Relaxed crystal structures

ScVO4 (I41/amd), relaxed in r2SCAN+U:
{"group": "I4_1/amd", "origin": 2, "cell": {"a": 6.78, "c": 6.122}, "sites": [["Sc", "4a", 0, 0.75, 0.125], ["V", "4b", 0, 0.25, 0.375], ["O", "16h", 0, 0.0571, 0.1968]]}

SnV4O12 (C2), relaxed in r2SCAN+U:
{"group": "C2", "cell": {"a": 10.219, "b": 8.903, "c": 5.869, "beta": 110.03}, "sites": [["Sn", "2a", 0, -0.0069, 0], ["V", "4c", 0.1967, 0.3287, 0.9783], ["V", "4c", 0.2089, 0.5088, 0.4951], ["O", "4c", 0.1162, 0.0001, 0.3557], ["O", "4c", 0.1296, 0.8297, 0.9463], ["O", "4c", 0.1348, 0.4264, 0.7043], ["O", "4c", 0.1334, 0.1519, 0.9425], ["O", "4c", 0.1496, 0.4213, 0.1983], ["O", "4c", 0.1665, 0.6808, 0.4631]]}

NaV3O8 (P21/m), relaxed in r2SCAN+U:
{"group": "P2_1/m", "cell": {"a": 7.261, "b": 3.566, "c": 12.086, "beta": 107.42}, "sites": [["Na", "2e", 0.1733, 0.25, 0.1755], ["V", "2e", 0.6833, 0.25, 0.0432], ["V", "2e", 0.731, 0.25, 0.3115], ["V", "2e", 0.8892, 0.25, 0.582], ["O", "2e", 0.0411, 0.25, 0.4278], ["O", "2e", 0.1853, 0.25, 0.6721], ["O", "2e", 0.4001, 0.25, 0.9581], ["O", "2e", 0.5143, 0.25, 0.2286], ["O", "2e", 0.6933, 0.25, 0.4549], ["O", "2e", 0.7972, 0.25, 0.687], ["O", "2e", 0.8098, 0.25, 0.9538], ["O", "2e", 0.8458, 0.25, 0.1787]]}

CaV2O6 (C2/m), relaxed in r2SCAN+U:
{"group": "C2/m", "cell": {"a": 10.121, "b": 3.641, "c": 7.125, "beta": 103.52}, "sites": [["Ca", "2a", 0, 0, 0], ["V", "4i", 0.2362, 0, 0.6711], ["O", "4i", 0.0902, 0, 0.7282], ["O", "4i", 0.2459, 0, 0.3963], ["O", "4i", 0.3603, 0, 0.874]]}

ScVO4 (P2/c), relaxed in r2SCAN+U:
{"group": "P2/c", "cell": {"a": 4.752, "b": 5.249, "c": 4.947, "beta": 96.99}, "sites": [["Sc", "2f", 0.5, 0.746, 0.25], ["V", "2e", 0, 0.1964, 0.25], ["O", "4g", 0.2341, 0.9213, 0.5008], ["O", "4g", 0.2492, 0.4026, 0.4015]]}
